Relaxed structures: amorphous Hf68Y32 oxynitride with 10% N

A learned potential made each cell by melting and quenching, and DFT then relaxed it at 0 K.

A cell of the glass, with its volume free (Hf24N6O57Y12), relaxed in r2SCAN+rVV10:
99
Lattice="11.0392 0 0 0 11.0392 0 0 0 11.0392" pbc="T T T"
O 1.486 10.325 0.025
O 6.667 7.668 0.077
O 10.724 7.908 0.108
Y 8.779 8.96 0.203
O 4.724 9.431 0.193
O 3.71 0.942 0.342
N 4.803 5.377 0.493
O 2.129 3.161 0.642
Y 10.38 3.244 0.552
O 2.494 7.934 0.643
O 0.215 5.218 0.958
Y 5.747 0.346 1.138
Hf 1.853 1.07 1.231
O 8.594 2.202 1.204
Y 4.597 7.492 1.347
O 7.793 10.696 1.27
Hf 0.822 8.915 1.405
O 7.324 5.182 1.734
Y 3.895 3.824 1.951
N 10.06 9.58 2.124
O 5.701 2.419 2.242
O 0.064 1.596 2.343
Hf 9.214 0.454 2.486
Hf 7.485 3.209 2.506
O 1.984 10.258 2.68
O 2.874 1.841 2.827
Hf 0.597 5.74 2.769
O 6.32 7.929 2.751
O 5.201 10.513 3.021
O 0.722 7.748 3.207
N 2.292 4.911 3.444
O 5.001 5.224 3.354
Hf 6.898 6.148 3.478
O 3.661 7.847 3.518
O 10.478 4.489 3.719
O 8.864 6.886 3.734
O 8.273 1.843 3.773
Hf 9.921 8.657 3.985
Y 1.217 2.826 4.109
Hf 4.163 0.822 4.197
O 7.699 4.411 4.27
Hf 5.498 8.945 4.31
O 9.027 10.419 4.305
Hf 2.275 9.141 4.359
Hf 3.614 6.066 4.6
O 5.794 1.179 5.147
O 5.571 6.902 5.112
O 3.203 2.392 5.222
O 0.452 9.673 5.215
N 3.849 10.096 5.266
Hf 9.415 5.444 5.378
O 0.018 1.926 5.649
Y 7.341 2.612 5.742
O 6.89 9.286 5.663
O 2.048 7.472 5.802
O 10.011 7.554 5.911
Y 9.807 0.236 6.133
O 0.192 5.017 6.206
O 7.829 6.186 6.443
O 9.04 3.782 6.584
O 5.841 3.904 6.568
N 3.751 5.428 6.65
Hf 3.88 3.198 6.882
Hf 5.899 5.909 6.939
Y 5.812 10.756 6.884
Hf 0.583 8.47 6.993
O 7.821 0.866 7.102
Hf 10.825 3.151 7.266
Hf 1.799 5.553 7.36
O 4.77 1.514 7.517
N 1.86 3.482 7.461
Y 8.306 8.13 7.469
O 10.113 9.687 7.644
O 6.094 7.788 7.793
O 10.331 1.333 8.176
O 0.423 6.893 8.158
O 1.6 9.452 8.54
O 4.474 10.169 8.839
O 2.255 1.13 9.003
O 6.075 5.383 8.991
O 7.419 9.773 9.027
Hf 0.415 0.02 9.293
Y 8.213 0.788 9.296
O 3.94 3.294 9.274
O 10.932 3.806 9.298
Hf 4.311 1.203 9.429
O 2.122 5.288 9.427
O 8.559 7.055 9.521
O 4.027 7.471 9.526
Hf 5.82 8.688 9.544
Hf 1.809 3.099 9.618
Hf 4.15 5.381 9.719
Y 10.556 6.06 9.998
O 6.216 1.17 10.101
Hf 2.959 9.133 10.084
O 9.764 10.637 10.266
O 8.839 4.626 10.644
O 0.5 1.62 10.669
Hf 7.225 5.726 10.658

A cell of the glass, with its volume free (Hf25N7O56Y11), relaxed in r2SCAN+rVV10:
99
Lattice="10.8749 0 0 0 10.8749 0 0 0 10.8749" pbc="T T T"
Y 4.636 3.088 0.063
Y 2.088 5.618 0.167
O 8.022 6.991 0.198
Y 2.095 0.306 0.258
O 8.008 10.242 0.305
Hf 10.627 2.902 0.405
N 6.308 4.685 0.522
Hf 7.566 1.363 0.68
Y 10.075 7.664 0.668
O 3.976 10.171 0.796
N 3.438 7.354 1.124
Hf 5.22 6.314 1.24
O 6.16 8.457 1.169
O 0.233 1.213 1.364
O 9.474 4.168 1.42
N 3.425 1.866 1.644
O 3.814 4.714 1.574
O 1.232 3.996 1.65
O 0.855 6.859 1.93
O 6.085 0.24 2.265
O 7.292 2.54 2.275
O 1.911 10.061 2.343
Hf 7.352 9.585 2.428
Hf 4.144 0.137 2.614
O 8.63 0.444 2.59
Y 7.48 4.638 2.594
Hf 2.364 8.101 2.62
O 9.396 8.838 2.655
Hf 2.846 3.396 2.756
Y 10.742 10.652 2.947
O 5.897 6.257 3.045
O 8.827 6.252 3.054
Y 10.707 5.004 3.168
O 4.036 9.161 3.667
Hf 8.184 1.884 3.992
O 2.897 7.001 4.257
N 7.003 8.683 4.292
O 3.793 0.996 4.412
O 3.985 3.814 4.406
Hf 8.985 7.632 4.405
O 1.298 3.637 4.496
N 9.361 3.563 4.488
Hf 5.23 7.566 4.462
O 10.869 6.786 4.648
O 6.789 3.625 4.658
O 10.143 0.996 4.752
O 0.932 9.388 4.924
O 7.062 0.71 5.168
Y 5.254 2.234 5.562
O 5.709 6.058 5.763
Hf 1.545 7.389 5.758
Y 3.218 10.32 5.836
Hf 10.549 2.798 5.867
Hf 2.725 4.241 5.863
O 8.992 9.235 6.045
O 8.487 6.504 6.078
O 5.033 8.674 6.223
Hf 7.296 4.781 6.305
Hf 6.809 9.845 6.278
Hf 10.815 10.608 6.306
O 1.529 0.866 6.593
O 2.863 6.032 6.666
O 5.031 0.303 6.838
O 3.569 2.935 7.047
O 2.299 8.695 7.072
O 6.722 2.916 7.165
O 1.026 3.867 7.161
O 9.755 1.264 7.322
O 9.257 3.831 7.366
O 0.231 6.918 7.374
Hf 9.113 7.88 7.649
Y 4.812 6.866 7.676
O 7.135 8.279 7.896
O 7.387 0.177 8.016
O 10.749 9.482 7.973
O 6.326 5.271 8.09
Hf 8.111 2.066 8.311
Hf 10.637 5.163 8.348
Hf 2.171 2.7 8.656
O 8.905 6.019 8.746
Hf 5.293 0.6 8.817
Hf 1.381 8.318 8.924
O 3.058 7.161 9.292
O 5.504 9.635 9.441
O 3.598 1.474 9.479
O 9.107 8.653 9.537
O 2.689 9.719 9.501
O 0.895 1.47 9.655
O 3.123 4.091 9.723
Y 10.007 10.772 9.698
O 0.562 4.042 9.776
Hf 7.178 5.606 9.863
O 0.446 6.681 9.915
N 6.352 1.845 9.996
O 5.649 7.043 9.978
Hf 7.187 8.673 10.128
N 9.044 1.99 10.244
Hf 4.067 8.625 10.477
O 0.462 9.379 10.748

A cell of the glass, with its volume free (Hf25N6O59Y12), relaxed in r2SCAN+rVV10:
102
Lattice="10.8944 0 0 0 10.8944 0 0 0 10.8944" pbc="T T T"
O 0.305 0.144 0.112
Y 6.358 7.405 0.113
Hf 5.331 3.344 0.335
Hf 1.342 4.774 0.307
Y 7.169 0.057 0.396
Hf 10.38 2.051 0.351
O 1.538 6.882 0.355
O 2.549 9.332 0.604
Y 2.562 0.632 1.135
O 4.917 8.865 1.182
N 9.988 4.163 1.339
Hf 3.284 7.485 1.314
Y 0.378 8.91 1.259
O 7.876 8.993 1.264
O 7.604 6.142 1.431
O 4.724 6.101 1.727
O 4.128 2.234 1.775
O 1.199 2.275 1.937
N 6.666 3.527 1.874
O 9.348 1.417 2.076
O 10.164 7.149 2.288
N 1.719 5.204 2.422
O 6.511 0.21 2.596
Hf 8.482 3.227 2.675
Hf 8.308 7.784 2.693
O 1.843 8.028 2.726
O 0.929 10.588 2.771
O 3.787 10.758 2.924
Hf 10.635 5.308 2.985
Hf 6.121 5.458 3.059
Hf 5.389 9.441 3.065
Hf 5.621 1.997 3.233
O 6.396 7.63 3.334
Y 2.688 3.371 3.389
Hf 0.053 1.408 3.477
O 4.863 3.89 3.673
O 8.281 5.055 3.768
O 3.865 8.211 3.927
Hf 2.356 9.766 3.962
O 10.162 3.41 4.086
O 7.523 2.184 4.185
Hf 2.202 6.728 4.33
O 8.754 8.935 4.29
O 1.473 1.831 4.815
O 0.33 6.164 4.794
Y 7.894 0.058 5.007
O 10.048 0.53 5.045
O 4.791 1.743 5.027
O 2.781 4.83 5.025
O 5.674 5.828 4.982
O 5.815 9.882 5.042
O 1.165 8.622 5.165
O 3.064 10.374 5.725
Hf 8.863 4.246 5.773
Y 5.234 7.71 5.875
Y 9.929 7.891 5.924
Y 4.891 3.989 5.97
O 3.017 7.151 6.239
O 8.53 6.194 6.261
Hf 4.885 0.307 6.508
Hf 0.251 1.354 6.575
O 6.99 3.961 6.657
O 9.328 2.47 6.867
O 10.477 4.702 6.932
Y 1.67 5.162 6.899
Hf 2.211 8.921 7.014
N 6.942 0.333 7.102
O 6.986 8.042 7.196
O 1.282 2.894 7.421
O 0.618 7.357 7.402
O 0.927 10.529 7.396
O 9.397 9.414 7.536
O 5.257 6.2 7.629
O 4.727 1.885 7.703
O 3.582 4.217 7.732
O 4.206 9.49 7.729
Hf 7.266 6.029 7.862
Hf 7.481 9.657 8.227
Y 7.178 2.38 8.374
O 8.47 4.501 8.548
Hf 10.275 3.462 8.564
O 10.562 1.374 8.674
Y 2.902 2.419 8.848
O 2.082 8.696 9.033
Hf 10.508 10.318 9.094
Hf 4.206 5.496 9.189
O 2.023 5.599 9.153
Hf 0.641 7.127 9.362
O 7.941 6.826 9.592
O 8.576 10.7 9.687
Hf 3.895 9.457 9.797
O 6.08 9.529 9.826
O 10.488 5.382 9.947
O 3.356 0.507 9.991
N 6.057 4.834 9.966
O 0.906 3.062 10.14
N 8.824 2.806 10.202
O 4.154 7.319 10.194
O 10.425 8.557 10.18
O 6.076 1.77 10.331
O 3.389 3.981 10.61
Hf 8.492 4.902 10.656

A cell of the glass, with its volume free (Hf24N6O57Y12), relaxed in r2SCAN+rVV10:
99
Lattice="10.8236 0 0 0 10.8236 0 0 0 10.8236" pbc="T T T"
Hf 10.248 2.8 0.017
O 4.689 6.541 0.413
Y 10.392 10.142 0.433
O 6.081 3.988 0.611
O 2.076 0.089 0.66
N 1.281 3.328 0.703
O 1.228 8.476 0.73
O 7.924 5.7 0.894
O 3.878 8.966 0.894
O 8.574 2.946 1.042
O 5.528 0.358 1.223
O 8.371 10.657 1.289
O 10.495 1.298 1.509
Y 6.711 9.248 1.5
O 3.607 4.164 1.648
O 10.686 5.729 1.566
O 9.526 8.218 1.574
Hf 5.141 2.367 1.674
Hf 1.706 1.626 1.86
O 2.617 6.524 1.98
Hf 1.523 4.796 2.22
Hf 2.367 9.419 2.304
Hf 7.817 4.338 2.396
Hf 4.651 5.931 2.412
Hf 8.626 1.353 2.597
N 3.601 1.607 2.814
O 5.877 7.512 2.753
N 6.703 2.165 3.023
Hf 10.19 7.124 3.076
O 6.02 4.703 3.335
N 1.341 0.141 3.378
O 1.365 3.065 3.495
O 9.209 3.182 3.502
O 8.703 5.891 3.629
O 1.094 8.316 3.647
O 3.892 9.449 3.645
O 6.759 9.74 3.733
Y 5.269 0.476 4.009
O 0.693 5.563 4.045
O 9.379 0.131 4.134
O 3.983 6.523 4.188
Hf 2.419 1.615 4.632
Hf 5.162 8.191 4.586
O 9.493 8.309 4.731
Hf 0.304 9.893 4.818
Y 10.566 3.701 5.086
Y 6.269 3.323 5.178
Y 2.102 6.776 5.214
Hf 8.028 9.889 5.322
O 4.238 2.137 5.36
O 6.838 0.963 5.632
O 6.862 8.082 5.723
Y 8.348 6.493 5.766
O 8.036 4.311 5.942
O 1.832 0.076 5.986
O 1.651 2.797 6.106
O 4.744 10.109 6.078
O 5.061 5.023 6.317
O 3.863 7.814 6.294
O 1.18 8.416 6.37
O 9.915 10.181 6.579
O 10.457 5.174 6.846
O 10.023 2.082 7.099
Y 3.585 3.522 7.066
O 2.466 5.607 7.143
Hf 2.949 9.454 7.255
O 7.547 10.21 7.335
Hf 5.716 0.482 7.382
O 5.412 2.465 7.634
Hf 4.443 6.332 7.694
O 8.8 7.619 7.653
Y 1.266 1.325 7.891
Y 8.816 3.815 7.879
Hf 10.616 8.661 7.886
O 3.568 0.414 8.159
Hf 9.032 0.668 8.193
Hf 0.915 5.26 8.444
O 6.099 7.062 8.518
O 1.228 9.954 8.51
Hf 7.317 8.64 8.684
N 7.678 1.941 8.817
O 1.986 3.325 8.757
O 3.325 8.101 8.864
O 0.271 7.084 9.048
N 4.558 4.719 9.085
O 7.307 4.709 9.088
O 5.83 10.041 9.1
O 9.29 9.604 9.307
Hf 6.091 3.129 9.448
O 10.507 1.205 9.614
O 10.182 4.449 9.585
O 2.094 5.651 10.159
O 4.377 2.197 10.443
Hf 3.135 3.924 10.407
Hf 6.382 5.967 10.372
Y 4.09 10.713 10.388
O 7.423 7.866 10.544
Y 9.622 6.709 10.785
Hf 2.805 7.467 10.784

A cell of the glass, with its volume free (Hf25N7O56Y11), relaxed in r2SCAN+rVV10:
99
Lattice="10.8912 0 0 0 10.8912 0 0 0 10.8912" pbc="T T T"
O 3.357 2.592 0.097
N 8.85 3.036 0.327
O 0.693 2.997 0.371
Y 5.469 8.827 0.72
O 1.37 5.387 0.865
O 3.171 8.674 0.924
N 6.348 1.698 1.022
Hf 7.855 6.507 1.046
O 4.268 0.197 1.076
Y 10.421 1.113 1.201
Hf 10.236 4.432 1.193
O 3.927 4.824 1.185
Hf 2.35 10.555 1.495
Hf 1.652 7.365 1.589
Hf 2.289 3.606 1.687
N 6.109 6.973 2.176
O 0.925 9.238 2.22
Hf 7.444 3.018 2.263
O 8.595 4.869 2.332
O 1.627 1.446 2.357
O 8.701 7.805 2.503
O 6.183 9.784 2.56
O 9.533 10.635 2.606
Hf 5.372 0.718 2.763
Hf 4.747 5.608 2.838
O 0.517 4.095 2.924
O 9.334 2.343 2.98
O 0.422 6.889 3.12
O 3.106 7.061 3.077
O 5.998 4.077 3.186
O 3.327 10.352 3.276
O 2.935 4.395 3.547
Hf 10.198 8.801 3.523
O 7.08 1.451 3.64
Hf 6.993 8.182 3.658
O 4.089 1.907 3.855
Hf 8.971 0.665 4.299
Hf 9.98 3.741 4.389
Hf 1.712 5.952 4.443
Y 1.816 0.869 4.577
Hf 3.474 8.838 4.564
O 8.209 9.647 4.558
O 10.844 10.435 4.789
O 5.389 8.819 4.875
O 4.667 5.649 5.007
Hf 3.921 3.432 5.134
O 8.501 4.568 5.31
O 10.284 7.886 5.295
O 7.369 7.189 5.43
N 10.364 2.14 5.585
O 0.242 5.001 5.565
N 2.292 7.464 5.63
N 2.681 10.187 5.879
O 2.394 2.421 5.986
Y 6.578 5.172 5.98
O 5.607 3.138 6.218
O 2.637 4.84 6.256
O 7.94 0.808 6.361
Y 6.931 9.528 6.412
Y 9.435 6.391 6.568
Y 0.714 9.058 6.641
O 5.392 0.253 6.787
Hf 3.652 6.539 6.926
Hf 1.086 3.657 7.032
Hf 9.687 1.311 7.371
Hf 6.389 1.807 7.488
O 4.652 8.324 7.522
Hf 3.718 10.293 7.607
O 5.167 5.538 7.836
O 10.095 10.347 7.781
O 7.793 5.589 7.902
O 7.869 8.523 8.015
O 10.312 4.581 8.136
O 10.606 7.489 8.13
O 0.495 1.994 8.188
O 2.088 9.364 8.401
O 8.271 2.451 8.481
O 3.34 1.145 8.721
O 2.681 6.528 8.667
O 2.082 3.95 8.83
Y 6.425 7.132 8.87
O 6.479 0.487 9.185
O 5.574 2.827 9.174
Hf 8.547 4.477 9.405
Y 0.686 5.926 9.448
Y 9.436 8.957 9.4
Hf 1.793 2.053 9.71
Hf 3.022 8.253 9.748
O 4.418 9.879 9.736
Y 4.478 4.683 9.87
Hf 4.776 1.118 10.231
O 4.702 7.113 10.268
Hf 7.784 1.481 10.39
O 6.874 5.29 10.446
O 9.153 0.099 10.539
O 1.139 7.814 10.568
N 9.568 5.79 10.7
O 7.493 8.1 10.714
O 1.291 0.359 10.794

A cell of the glass, with its volume free (Hf25N6O59Y12), relaxed in r2SCAN+rVV10:
102
Lattice="10.9374 0 0 0 10.9374 0 0 0 10.9374" pbc="T T T"
O 9.234 2.499 0.02
Y 4.958 7.372 0.115
O 3.492 5.671 0.221
O 3.417 3.085 0.315
O 5.815 1.54 0.4
N 8.353 4.97 0.38
O 5.099 9.587 0.492
Hf 0.967 10.294 0.595
Hf 6.663 10.804 1.208
Hf 3.885 1.414 1.404
O 0.644 4.664 1.43
Hf 1.878 6.443 1.394
Hf 4.712 4.374 1.488
N 8.991 7.66 1.507
O 1.09 8.427 1.53
Hf 8.477 3.138 1.753
O 5.771 6.159 1.786
O 3.572 7.549 1.855
N 2.289 0.304 2
Hf 7.827 6.084 2.091
O 7.686 1.354 2.4
O 6.551 3.722 2.358
O 10.626 10.474 2.442
Y 3.598 9.492 2.52
O 5.106 0.343 2.639
Hf 10.363 8.311 2.748
O 7.648 9.858 2.713
O 4.202 2.817 2.898
O 3.233 5.201 2.855
O 10.072 2.268 2.953
N 9.014 4.78 3.213
O 0.508 6.599 3.203
Hf 0.1 4.337 3.318
O 1.591 2.836 3.449
Hf 1.05 0.967 3.535
Hf 8.995 0.328 3.638
Y 4.709 6.771 3.841
Y 6.089 1.935 4.031
O 5.197 8.951 3.999
N 7.158 6.804 4.072
O 2.555 8.485 4.28
Hf 7.212 8.789 4.412
O 9.381 9.164 4.441
Hf 3.122 3.789 4.488
O 10.534 0.673 4.98
O 1.291 4.884 4.961
O 7.627 0.543 5.105
O 2.184 0.274 5.184
Hf 8.417 5.484 5.165
O 4.35 5.212 5.3
Y 1.243 7.051 5.42
O 4.689 2.766 5.566
O 7.308 3.512 5.589
Hf 3.745 9.44 5.637
O 9.885 6.819 5.653
O 5.13 0.038 5.786
O 9.856 4.1 5.912
O 2.131 2.952 6.183
O 4.352 7.686 6.16
N 7.448 8.899 6.47
Hf 0.458 0.255 6.732
Hf 5.636 4.356 6.652
Hf 9.476 8.546 6.725
O 0.709 8.925 6.656
O 7.148 5.755 6.812
Y 3.565 1.371 6.86
Hf 0.676 4.041 6.92
Hf 6.713 10.799 7.11
Hf 8.569 2.965 7.215
O 10.459 2.138 7.438
O 1.442 5.97 7.426
O 3.269 9.987 7.509
Y 5.87 7.49 7.697
O 9.859 10.372 7.662
O 7.968 1.191 7.972
O 1.733 0.993 8.128
O 4.954 5.471 8.16
O 5.241 0.882 8.299
O 6.606 3.359 8.286
O 3.636 3.084 8.534
O 9.715 7.662 8.506
O 9.049 4.343 8.626
O 6.012 9.501 8.598
Y 0.971 8.204 8.946
O 1.119 3.843 9.043
Y 2.968 5.429 9.029
O 3.921 7.812 9.179
Hf 4.131 9.97 9.307
Y 9.493 0.74 9.635
Hf 5.214 2.436 9.615
Hf 7.294 4.999 9.593
Hf 2.04 2.144 9.71
O 6.88 6.978 9.783
O 2.271 9.534 10.238
O 10.506 9.603 10.246
O 3.602 0.859 10.257
Y 8.65 8.374 10.331
Y 10.447 4.639 10.433
O 1.073 6.48 10.383
O 5.728 4.212 10.589
O 0.601 1.19 10.668
O 7.957 10.438 10.684
